Relaxed surfaces of SbHf4Si4Ge2Te (Amm2)

Miller indices refer to the conventional cell with roughly a = 3.7 Å, b = 3.7 Å, c = 32.4 Å. A slab's termination, or an adsorbate's site, needn't be the most stable one. Unless it was free, the lattice is the bulk crystal's, which may come from another functional.

A (001) slab (2 Ge, 4 Hf, 1 Sb, 4 Si and 1 Te atoms), relaxed in r2SCAN+rVV10 with the first 4 atoms held:
12
Lattice="3.7088 0 0 0 3.7229 0 0 0 28.8949" pbc="T T F"
Hf 1.854 0 12.819
Ge 0 1.861 13.515
Ge 1.854 1.861 15.298
Hf 0 0 16.018
Sb 1.854 0 7.353
Hf 0 1.861 8.638
Si 0 0 10.694
Si 1.854 1.861 10.702
Si 1.854 0 18.127
Si 0 1.861 18.119
Hf 1.854 1.861 20.186
Te 0 0 21.55

A (115) slab (10 Ge, 20 Hf, 5 Sb, 20 Si and 5 Te atoms), relaxed in r2SCAN+rVV10 with the first 23 atoms held:
60
Lattice="5.255 0 0 -1.3388 17.2993 0 0 0 27.007" pbc="T T F"
Si 0.03 6.828 11.532
Si 2.658 6.825 11.53
Te 1.339 10.358 11.561
Ge 1.349 3.72 11.676
Hf 3.976 4.386 11.95
Hf 2.668 0.928 11.95
Ge 0.04 1.573 12.215
Sb 3.966 12.309 12.361
Si 0.02 15.773 12.363
Si 2.648 15.778 12.365
Hf 1.339 13.365 12.795
Hf 1.349 8.228 13.527
Si 0.04 5.827 13.961
Si 2.668 5.83 13.962
Te 3.976 9.361 13.991
Ge 3.986 2.723 14.107
Hf 1.359 3.388 14.38
Hf -1.289 17.23 14.381
Ge 2.678 0.575 14.646
Sb 1.349 11.312 14.792
Si 0.03 14.78 14.796
Si 2.658 14.775 14.794
Hf 3.976 12.367 15.226
Sb 3.939 15.166 7.123
Si 1.345 0.485 7.823
Si 3.95 0.463 7.832
Hf 1.309 15.47 8.084
Te 3.963 10.946 8.306
Hf 1.339 10.083 8.829
Ge 4 4.709 9.023
Si 0.05 7.688 9.199
Si 2.648 7.689 9.215
Ge 2.614 2.662 9.465
Hf -0.005 2.008 9.572
Hf 1.366 5.314 9.573
Sb 1.336 13.144 9.711
Si -0.004 16.791 10.053
Si 2.637 16.774 10.062
Hf 3.959 14.377 10.287
Hf 3.968 9.233 11.06
Hf 3.982 7.233 16
Si 0.044 4.835 16.373
Si 2.667 4.836 16.365
Ge 1.378 1.793 16.489
Te 1.354 8.493 16.533
Hf 3.99 2.36 16.834
Hf 1.359 16.302 16.828
Ge -1.31 17.049 17.062
Si -0.005 13.829 17.219
Si 2.707 13.837 17.227
Hf 1.356 11.46 17.527
Sb 3.984 10.795 18.21
Hf 1.355 6.206 18.307
Si 0.127 3.858 18.738
Si 2.617 3.867 18.71
Hf 1.413 1.352 19.04
Te 3.98 7.487 18.971
Hf 3.994 15.418 19.068
Ge 4.049 0.717 19.34
Ge 1.329 15.972 19.689

A (111) slab (16 Ge, 32 Hf, 8 Sb, 32 Si and 8 Te atoms), relaxed in r2SCAN+rVV10 with the first 40 atoms held:
96
Lattice="10.5101 0 0 -1.3188 16.0575 0 0 0 25.4752" pbc="T T F"
Hf 1.329 12.304 10.893
Hf 6.584 12.304 10.893
Te 3.956 13.524 10.993
Te 9.211 13.524 10.993
Sb 1.329 15.626 11.166
Sb 6.584 15.626 11.166
Hf 0.02 0.706 11.259
Hf 5.275 0.706 11.259
Hf 2.648 4.87 11.601
Hf 7.903 4.87 11.601
Ge 0.02 5.564 11.658
Ge 5.275 5.564 11.658
Si 0.02 10.147 12.034
Si 5.275 10.147 12.034
Si 2.648 10.151 12.035
Si 7.903 10.151 12.035
Si 1.339 2.655 12.737
Si 3.966 2.661 12.738
Si 6.594 2.655 12.737
Si 9.221 2.661 12.738
Ge 3.966 7.233 13.113
Ge 9.221 7.233 13.113
Hf 1.339 7.95 13.172
Hf 6.594 7.95 13.172
Hf 3.966 12.089 13.512
Hf 9.221 12.089 13.512
Te 1.339 13.309 13.612
Te 6.594 13.309 13.612
Sb 3.966 15.411 13.785
Sb 9.221 15.411 13.785
Hf 2.658 0.491 13.878
Hf 7.913 0.491 13.878
Hf 0.03 4.655 14.22
Hf 5.285 4.655 14.22
Ge 2.658 5.349 14.277
Ge 7.913 5.349 14.277
Si 0.03 9.936 14.653
Si 2.658 9.932 14.653
Si 5.285 9.936 14.653
Si 7.913 9.932 14.653
Ge 3.978 7.591 7.723
Ge 9.239 7.594 7.711
Sb 0.018 0.601 7.819
Sb 5.256 0.589 7.814
Si 1.297 3.09 7.826
Si 3.963 3.069 7.816
Te 1.322 13.491 8.032
Hf 6.572 8.263 8.149
Te 6.579 13.589 8.055
Hf 1.325 8.257 8.156
Hf 3.955 12.387 8.504
Hf 9.21 12.381 8.505
Hf 2.636 0.898 8.749
Ge 2.609 5.739 8.67
Ge 7.861 5.764 8.702
Hf 7.896 0.946 8.787
Hf 0.006 5.148 9.043
Hf 5.212 5.137 9.042
Si 5.27 10.287 9.445
Si 0.012 10.281 9.454
Si 2.648 10.278 9.467
Si 7.9 10.271 9.461
Si 1.32 2.886 10.234
Si 3.973 2.888 10.229
Si 6.569 2.906 10.151
Si 9.234 2.906 10.156
Ge 1.377 7.332 10.568
Ge 6.629 7.344 10.568
Hf 3.965 8.092 10.583
Hf 9.221 8.079 10.58
Si 6.576 2.48 15.247
Si 9.25 2.48 15.242
Si 1.385 2.474 15.321
Si 3.941 2.483 15.303
Hf 4.02 7.634 15.764
Hf 9.277 7.604 15.767
Hf 1.35 11.795 16.094
Hf 6.61 11.792 16.1
Ge 1.396 7.18 16.178
Ge 6.652 7.172 16.226
Hf 0.013 0.287 16.405
Hf 5.301 0.295 16.398
Te 3.968 13.121 16.49
Te 9.238 13.129 16.499
Hf 2.631 4.532 16.705
Hf 7.904 4.48 16.746
Ge 5.242 5.241 17.047
Si 0.041 9.631 17.047
Sb 2.655 0.162 17.079
Ge 0.029 5.222 17.096
Si 2.652 9.607 17.064
Si 5.322 9.635 17.052
Si 7.925 9.6 17.063
Sb 6.589 15.823 17.251
Si 6.621 2.272 17.631
Si 9.212 2.28 17.621

A (117) slab (10 Ge, 20 Hf, 5 Sb, 20 Si and 5 Te atoms), relaxed in r2SCAN+rVV10 with the first 14 atoms held:
60
Lattice="5.255 0 0 1.2787 18.4577 0 0 0 25.3402" pbc="T T F"
Te 1.339 8.773 11.006
Sb 3.966 10.602 12.056
Hf 1.329 16.523 12.428
Ge 3.986 0.869 12.524
Si 2.648 14.04 12.517
Si 5.275 14.035 12.514
Hf 1.339 11.591 12.625
Hf 1.349 6.403 12.674
Si 2.668 3.968 12.79
Si 5.295 3.965 12.789
Ge 3.956 17.126 12.775
Hf 1.359 1.493 12.883
Te 3.976 7.464 13.284
Sb 1.349 9.292 14.334
Sb 3.945 14.065 7.217
Ge 4.015 3.408 7.706
Te 3.969 9.658 7.735
Ge 2.595 1.363 7.871
Hf 5.241 0.72 8.039
Si 2.577 16.683 8.095
Si 5.273 16.664 8.092
Hf 1.315 14.266 8.221
Si 2.627 6.38 8.346
Si 5.315 6.377 8.347
Hf 1.342 8.824 8.256
Hf 1.349 3.982 8.392
Sb 1.336 11.759 9.54
Ge 1.37 2.031 10.203
Hf 3.925 17.882 10.186
Hf 3.954 12.955 10.257
Si 2.633 15.372 10.3
Si 5.261 15.376 10.299
Hf 3.969 7.677 10.354
Si 2.653 5.217 10.532
Si 5.296 5.218 10.529
Ge 1.293 18.377 10.517
Hf 3.968 2.754 10.563
Si 2.648 12.774 14.771
Si 5.287 12.779 14.77
Hf 3.977 15.238 14.751
Ge 2.668 18.062 14.766
Si 5.308 2.657 15.047
Hf 3.988 5.083 15.001
Hf 3.973 10.31 14.959
Hf 4.014 0.141 15.149
Si 2.674 2.652 15.051
Ge 1.31 15.962 15.108
Te 1.35 6.277 15.696
Hf 1.35 14.002 16.921
Si 2.627 11.588 16.98
Si 5.318 11.593 16.97
Hf 1.345 9.131 17.057
Si 2.646 1.374 17.249
Hf 1.366 3.755 17.153
Hf 2.707 17.296 17.245
Si 0.131 1.351 17.258
Ge 5.351 16.641 17.439
Ge 3.941 14.579 17.597
Sb 3.971 8.475 17.693
Te 3.989 4.916 17.973

A (115) slab (10 Ge, 20 Hf, 5 Sb, 20 Si and 5 Te atoms), relaxed in r2SCAN+rVV10 with the first 24 atoms held:
60
Lattice="5.255 0 0 -1.3388 17.2993 0 0 0 27.1527" pbc="T T F"
Hf 1.349 8.228 11.507
Si 0.04 5.827 11.941
Si 2.668 5.83 11.943
Te 3.976 9.361 11.972
Ge 3.986 2.723 12.087
Hf 1.359 3.388 12.361
Hf -1.289 17.23 12.361
Ge 2.678 0.575 12.626
Sb 1.349 11.312 12.772
Si 0.03 14.78 12.776
Si 2.658 14.775 12.774
Hf 3.976 12.367 13.206
Hf 3.986 7.231 13.938
Si 0.05 4.833 14.373
Si 2.678 4.829 14.372
Te 1.359 8.363 14.402
Ge 1.369 1.725 14.518
Hf 3.996 2.391 14.791
Hf 1.349 16.232 14.792
Ge -1.279 16.876 15.057
Sb 3.986 10.314 15.203
Si 0.04 13.778 15.205
Si 2.668 13.783 15.207
Hf 1.359 11.37 15.637
Sb 1.341 14.054 7.55
Hf 0.056 1.89 7.729
Ge 2.701 2.698 7.669
Si 0.013 16.777 8.092
Si 2.668 16.763 8.072
Hf 3.966 14.421 8.488
Te 1.343 9.873 8.621
Hf 3.968 9.09 9.23
Ge 1.316 3.95 9.328
Si 0.016 6.698 9.617
Si 2.659 6.71 9.629
Hf 3.947 4.311 9.925
Hf 2.705 0.984 9.971
Sb 3.975 12.119 10.132
Ge 0.105 1.629 10.283
Si 0.022 15.803 10.411
Si 2.667 15.805 10.415
Hf 1.345 13.394 10.691
Hf 1.358 6.235 16.408
Ge 3.93 0.643 16.841
Si 0.035 3.837 16.769
Si 2.678 3.843 16.769
Te 3.984 7.514 16.94
Hf 1.336 1.35 17.199
Hf 4.023 15.285 17.238
Si 0.074 12.872 17.545
Si 2.678 12.882 17.548
Ge 1.395 15.608 17.835
Hf 3.993 10.485 17.928
Sb 1.361 9.883 18.633
Hf 3.982 5.228 18.708
Si -0.015 2.893 19.106
Si 2.729 2.88 19.079
Hf 3.996 0.438 19.393
Te 1.355 6.494 19.375
Ge 0.012 16.916 19.458

A (113) slab (10 Ge, 20 Hf, 5 Sb, 20 Si and 5 Te atoms), relaxed in r2SCAN+rVV10 with the first 23 atoms held:
60
Lattice="5.255 0 0 1.2988 16.4818 0 0 0 27.4405" pbc="T T F"
Ge 3.966 5.999 11.437
Hf 1.339 6.698 11.609
Hf 5.285 3.278 12.12
Ge 2.658 3.954 12.287
Hf 3.966 10.731 12.603
Si 1.349 0.917 12.892
Si 3.976 0.911 12.89
Te 1.339 11.919 12.895
Si 2.658 8.42 13.386
Si 5.285 8.423 13.387
Sb 3.966 13.967 13.399
Hf 1.339 15.075 13.672
Ge 1.349 5.371 13.989
Hf 3.976 6.07 14.161
Hf 2.668 2.65 14.671
Ge 5.295 3.326 14.838
Hf 1.349 10.103 15.154
Si 1.359 0.283 15.442
Si 3.986 0.288 15.443
Te 3.976 11.291 15.447
Si 2.668 7.795 15.939
Si 5.295 7.792 15.938
Sb 1.349 13.339 15.951
Te 1.335 12.844 7.3
Hf 3.964 11.722 7.689
Sb 3.941 16.064 7.682
Si 1.327 2.176 8.111
Si 3.961 2.203 8.093
Si 2.656 9.515 8.391
Si 5.291 9.514 8.406
Ge 1.371 6.58 8.682
Hf 1.31 16.407 8.655
Hf 3.984 7.243 9.141
Ge 5.236 4.623 9.41
Hf 2.619 3.968 9.6
Hf 1.337 11.352 10.041
Te 3.965 12.645 10.266
Si 3.969 1.555 10.439
Si 1.324 1.541 10.454
Sb 1.334 14.513 10.733
Si 2.657 9.037 10.847
Si 5.276 9.032 10.85
Hf 3.958 15.705 11.048
Hf 3.977 14.466 16.226
Ge 4 4.806 16.486
Hf 1.358 5.405 16.728
Hf 5.315 2.103 17.234
Ge 2.644 2.874 17.358
Hf 3.981 9.446 17.652
Si 2.699 16.22 17.936
Si 5.251 16.211 17.934
Te 1.352 10.729 18.295
Si 2.733 7.161 18.411
Si 5.252 7.165 18.387
Hf 1.352 13.901 18.626
Hf 4.027 4.74 19.079
Ge 1.41 4.166 19.474
Sb 3.982 13.883 19.479
Hf 2.692 1.536 19.571
Ge 5.277 2.201 20.113

A (104) slab (8 Ge, 16 Hf, 4 Sb, 16 Si and 4 Te atoms), relaxed in r2SCAN+rVV10 with the first 18 atoms held:
48
Lattice="3.7229 0 0 1.8615 17.6391 0 0 0 27.664" pbc="T T F"
Si 1.861 13.532 11.419
Hf 1.861 1.488 11.969
Hf 3.723 6.036 12.033
Hf 1.861 10.875 12.232
Hf 3.723 15.445 12.306
Si 3.723 3.39 12.85
Si 3.723 12.747 13.099
Ge 3.723 0.055 13.348
Sb 3.723 9.06 13.434
Te 1.861 6.367 14.23
Ge 1.861 15.297 14.281
Si 1.861 2.614 14.534
Si 1.861 11.972 14.784
Hf 3.723 17.567 15.333
Hf 3.723 4.476 15.398
Hf 1.861 9.315 15.597
Hf 3.723 13.886 15.671
Si 3.723 1.831 16.215
Te 1.861 9.614 7.345
Ge 3.723 1.197 7.52
Si 1.861 5.662 7.924
Si 1.861 14.998 8.117
Hf 1.861 3.049 8.658
Hf 3.723 7.709 8.666
Hf 1.861 12.448 8.925
Hf 3.723 17.103 8.895
Si 3.723 4.997 9.445
Si 3.723 14.362 9.66
Ge 3.723 1.5 9.967
Sb 3.723 10.57 9.962
Te 1.861 7.957 10.857
Ge 1.861 16.784 10.856
Si 1.861 4.164 11.196
Si 3.723 11.196 16.439
Ge 1.861 16.205 16.77
Sb 3.723 7.498 16.851
Te 1.861 4.845 17.691
Ge 1.861 13.853 17.667
Si 1.861 1.001 17.979
Si 1.861 10.379 18.198
Hf 3.723 2.903 18.708
Hf 3.723 15.909 18.739
Hf 1.861 7.674 19.004
Hf 3.723 12.322 18.983
Si 3.723 0.357 19.51
Si 3.723 9.702 19.705
Ge 1.861 14.174 20.113
Sb 3.723 5.557 20.295

A (015) slab (8 Ge, 16 Hf, 4 Sb, 16 Si and 4 Te atoms), relaxed in r2SCAN+rVV10 with the first 20 atoms held:
48
Lattice="3.7088 0 0 0 18.5133 0 0 0 27.369" pbc="T T F"
Hf 0 13.959 11.273
Ge 0 17.058 11.624
Si 0 1.91 11.821
Hf 1.854 9.433 11.752
Si 1.854 12.144 12.329
Hf 0 4.63 12.392
Ge 1.854 15.517 12.521
Hf 1.854 0.083 12.883
Si 1.854 2.841 13.432
Sb 1.854 6.552 13.428
Si 0 13.083 13.937
Te 0 9.311 13.977
Hf 0 15.831 14.491
Ge 0 0.416 14.843
Si 0 3.782 15.039
Hf 1.854 11.305 14.97
Si 1.854 14.015 15.547
Hf 0 6.501 15.611
Ge 1.854 17.389 15.739
Hf 1.854 1.954 16.102
Te 0 5.419 7.388
Si 0 9.439 7.62
Ge 0 15.03 8.13
Hf 0 12.028 8.259
Hf 1.854 7.425 8.538
Si 0 0.181 8.687
Si 1.854 10.194 9.096
Hf 0 2.788 9.237
Ge 1.854 13.771 9.217
Hf 1.854 16.722 9.66
Sb 1.854 4.749 10.111
Si 1.854 0.946 10.178
Te 0 7.417 10.751
Si 0 11.222 10.79
Si 1.854 4.702 16.577
Sb 1.854 8.426 16.695
Si 0 14.977 17.19
Te 0 11.13 17.286
Hf 0 17.709 17.712
Hf 1.854 13.151 18.125
Ge 0 2.143 18.152
Si 0 5.72 18.283
Si 1.854 15.757 18.663
Hf 0 8.467 18.859
Hf 1.854 3.876 19.111
Ge 1.854 0.887 19.247
Si 1.854 6.468 19.758
Sb 1.854 10.683 19.963

A (111) slab (8 Ge, 16 Hf, 4 Sb, 16 Si and 4 Te atoms), relaxed in r2SCAN+rVV10 with the first 20 atoms held:
48
Lattice="5.255 0 0 -1.3188 16.0575 0 0 0 25.0994" pbc="T T F"
Hf 1.329 12.304 10.517
Te 3.956 13.524 10.618
Sb 1.329 15.626 10.79
Hf 0.02 0.706 10.883
Hf 2.648 4.87 11.225
Ge 0.02 5.564 11.282
Si 0.02 10.147 11.658
Si 2.648 10.151 11.659
Si 1.339 2.655 12.362
Si 3.966 2.661 12.362
Ge 3.966 7.233 12.737
Hf 1.339 7.95 12.796
Hf 3.966 12.089 13.136
Te 1.339 13.309 13.236
Sb 3.966 15.411 13.409
Hf 2.658 0.491 13.502
Hf 0.03 4.655 13.844
Ge 2.658 5.349 13.901
Si 0.03 9.936 14.277
Si 2.658 9.932 14.277
Ge 3.97 7.57 7.332
Sb 0.014 1.089 7.581
Te 1.321 13.635 7.673
Hf 1.308 8.244 7.778
Hf 3.951 12.403 8.131
Ge 2.603 5.721 8.311
Hf 2.645 0.901 8.413
Hf -0.02 5.152 8.722
Si 0.017 10.292 9.053
Si 2.635 10.284 9.056
Si 1.292 2.888 9.766
Si 3.996 2.886 9.784
Ge 1.375 7.335 10.195
Hf 3.961 8.087 10.191
Si 1.347 2.473 14.865
Si 3.966 2.474 14.865
Hf 4.017 7.623 15.374
Hf 1.353 11.798 15.718
Ge 1.403 7.187 15.799
Hf 0.029 0.328 16.026
Te 3.974 13.129 16.119
Hf 2.65 4.488 16.404
Ge 0.01 5.275 16.706
Si 0.05 9.633 16.675
Si 2.669 9.624 16.695
Sb 1.334 15.874 17.033
Si 1.333 2.345 17.28
Si 3.974 2.347 17.279

A (110) slab (16 Ge, 32 Hf, 8 Sb, 32 Si and 8 Te atoms), relaxed in r2SCAN+rVV10 with the first 36 atoms held:
96
Lattice="5.255 0 0 0 32.0073 0 0 0 25.51" pbc="T T F"
Si 1.299 5.391 11.441
Si 3.926 5.387 11.441
Ge 1.299 9.99 11.441
Hf 3.926 10.686 11.441
Hf 1.299 14.864 11.441
Sb 3.926 16.005 11.441
Te 1.299 18.114 11.441
Hf 3.926 19.338 11.441
Hf 1.299 23.491 11.441
Ge 3.926 24.211 11.441
Si 1.299 28.804 11.441
Si 3.926 28.799 11.441
Sb 2.608 0.002 12.755
Te 5.235 2.11 12.755
Hf 2.608 3.334 12.755
Hf 5.235 7.488 12.755
Ge 2.608 8.207 12.755
Si 2.608 12.795 12.755
Si 5.235 12.8 12.755
Si 2.608 21.391 12.755
Si 5.235 21.394 12.755
Ge 5.235 25.993 12.755
Hf 2.608 26.69 12.755
Hf 5.235 30.868 12.755
Si 1.289 5.387 14.069
Si 3.916 5.391 14.069
Ge 3.916 9.99 14.069
Hf 1.289 10.686 14.069
Hf 3.916 14.864 14.069
Sb 1.289 16.005 14.069
Te 3.916 18.114 14.069
Hf 1.289 19.338 14.069
Hf 3.916 23.491 14.069
Ge 1.289 24.211 14.069
Si 1.289 28.799 14.069
Si 3.916 28.804 14.069
Sb 2.622 30.599 6.79
Te 5.248 2.302 7.126
Ge 2.599 8.313 7.344
Ge 5.207 25.83 7.352
Hf 2.62 3.456 7.706
Hf 0.006 7.602 7.73
Hf 2.624 26.624 7.718
Hf 5.247 30.764 7.66
Sb 1.304 14.743 8.111
Ge 1.348 24.076 8.438
Ge 3.97 10.075 8.469
Te 3.929 18.198 8.495
Si 1.296 5.461 8.841
Si 3.937 5.469 8.842
Hf 1.337 10.612 8.924
Hf 3.97 23.608 8.909
Si 1.329 28.737 8.908
Si 3.888 28.743 8.913
Hf 3.928 14.877 8.961
Hf 1.301 19.394 9.031
Te 2.609 2.026 10.025
Sb 5.238 0.08 10.066
Hf 5.236 3.312 10.106
Hf 2.611 7.567 10.149
Si 2.632 21.445 10.079
Si 5.232 21.443 10.093
Hf 5.237 26.605 10.136
Hf 2.61 30.851 10.125
Ge 5.197 8.314 10.213
Si 0.028 12.783 10.15
Si 2.577 12.784 10.167
Ge 2.563 25.866 10.196
Si 2.608 12.772 15.263
Si 5.229 12.774 15.263
Si 2.617 21.415 15.278
Si 5.228 21.411 15.281
Hf 2.599 30.85 15.326
Hf 5.219 3.416 15.35
Hf 2.557 7.606 15.351
Hf 5.205 26.631 15.4
Te 2.596 2.066 15.651
Ge 2.579 25.909 15.706
Ge 5.172 8.003 15.815
Sb 5.227 31.297 16.358
Si 1.265 5.498 16.483
Si 3.906 5.507 16.503
Si 1.288 28.729 16.467
Si 3.893 28.73 16.474
Hf 3.925 10.643 16.633
Hf 1.294 14.81 16.597
Hf 3.942 19.443 16.619
Hf 1.283 23.534 16.612
Ge 1.309 9.843 16.872
Te 1.31 18.122 16.937
Ge 3.945 24.137 17.041
Sb 3.924 15.271 17.59
Si 2.606 12.707 17.68
Si 5.239 12.711 17.68
Si 5.233 21.5 17.708
Si 2.68 21.56 17.699

A (126) slab (14 Ge, 28 Hf, 7 Sb, 28 Si and 7 Te atoms), relaxed in r2SCAN+rVV10 with the first 30 atoms held:
84
Lattice="8.2995 0 0 -2.505 16.7639 0 0 0 25.9641" pbc="T T F"
Hf 4.997 10.361 11.119
Ge 1.683 5.214 11.256
Si 3.34 8.15 11.301
Si 6.667 0.339 11.479
Ge 0.025 3.264 11.52
Hf 2.505 14.88 11.657
Hf 2.518 2.352 12.107
Si 5.832 7.906 12.096
Sb 4.997 13.543 12.111
Si 0.86 0.086 12.271
Hf 4.175 5.653 12.265
Te -0.81 11.282 12.277
Hf 1.683 9.866 12.707
Ge 6.667 4.718 12.845
Si 0.025 7.655 12.889
Ge 5.01 2.769 13.108
Si 0.848 16.607 13.067
Hf -0.81 14.385 13.245
Hf 7.502 1.857 13.695
Si 2.518 7.411 13.684
Sb 1.683 13.047 13.699
Hf 0.86 5.158 13.853
Te 4.175 10.787 13.866
Si 3.34 16.355 13.86
Hf 6.667 9.37 14.295
Ge 3.353 4.223 14.433
Si 5.01 7.16 14.477
Ge 1.695 2.274 14.696
Si 5.832 16.112 14.655
Hf 4.175 13.889 14.833
Te 1.135 12.972 7.286
Si 2.325 1.419 7.699
Hf 5.953 7.119 7.789
Ge 0.191 6.32 7.887
Ge 6.725 4.506 8.136
Hf 3.156 11.243 8.109
Sb 3.737 15.663 8.121
Si 1.7 9.033 8.301
Hf 0.894 15.871 8.549
Si 4.828 1.35 8.592
Te 5.761 12.167 8.682
Si 4.087 8.834 8.887
Hf 0.789 3.343 8.967
Hf 2.517 6.595 9.189
Si 7.49 1.078 9.268
Hf 0.036 10.919 9.516
Ge 3.335 3.65 9.609
Ge 4.976 5.54 9.629
Si 6.737 8.641 9.786
Si 1.664 0.766 9.933
Hf 5.801 15.345 10.115
Sb -0.005 13.942 10.414
Hf 5.827 2.878 10.511
Si 0.841 8.402 10.541
Hf -0.81 6.125 10.667
Te 2.517 11.879 10.696
Si 4.134 0.541 10.771
Si -0.757 6.949 15.218
Hf 4.182 1.392 15.289
Sb -1.657 12.436 15.264
Hf 5.847 4.628 15.45
Si 0.021 15.861 15.423
Te 0.976 10.375 15.558
Hf 3.405 8.854 15.82
Si 1.736 6.702 16.022
Si 2.455 15.66 16.084
Ge 6.714 2.015 16.36
Ge 0.005 3.999 16.467
Hf 0.837 13.381 16.458
Hf 0.845 0.905 16.781
Si 4.223 6.451 16.756
Hf 2.605 4.14 16.981
Si 5.053 15.376 17.045
Te 5.74 9.775 17.326
Si 6.785 6.234 17.409
Hf 0.015 8.386 17.408
Si -0.87 15.203 17.65
Ge 4.928 2.958 17.853
Hf 6.086 12.873 17.91
Sb 3.278 13.171 17.944
Hf 5.721 0.335 18.145
Ge 3.173 1.143 18.08
Si 1.028 6.023 18.22
Sb 0.077 11.295 18.663
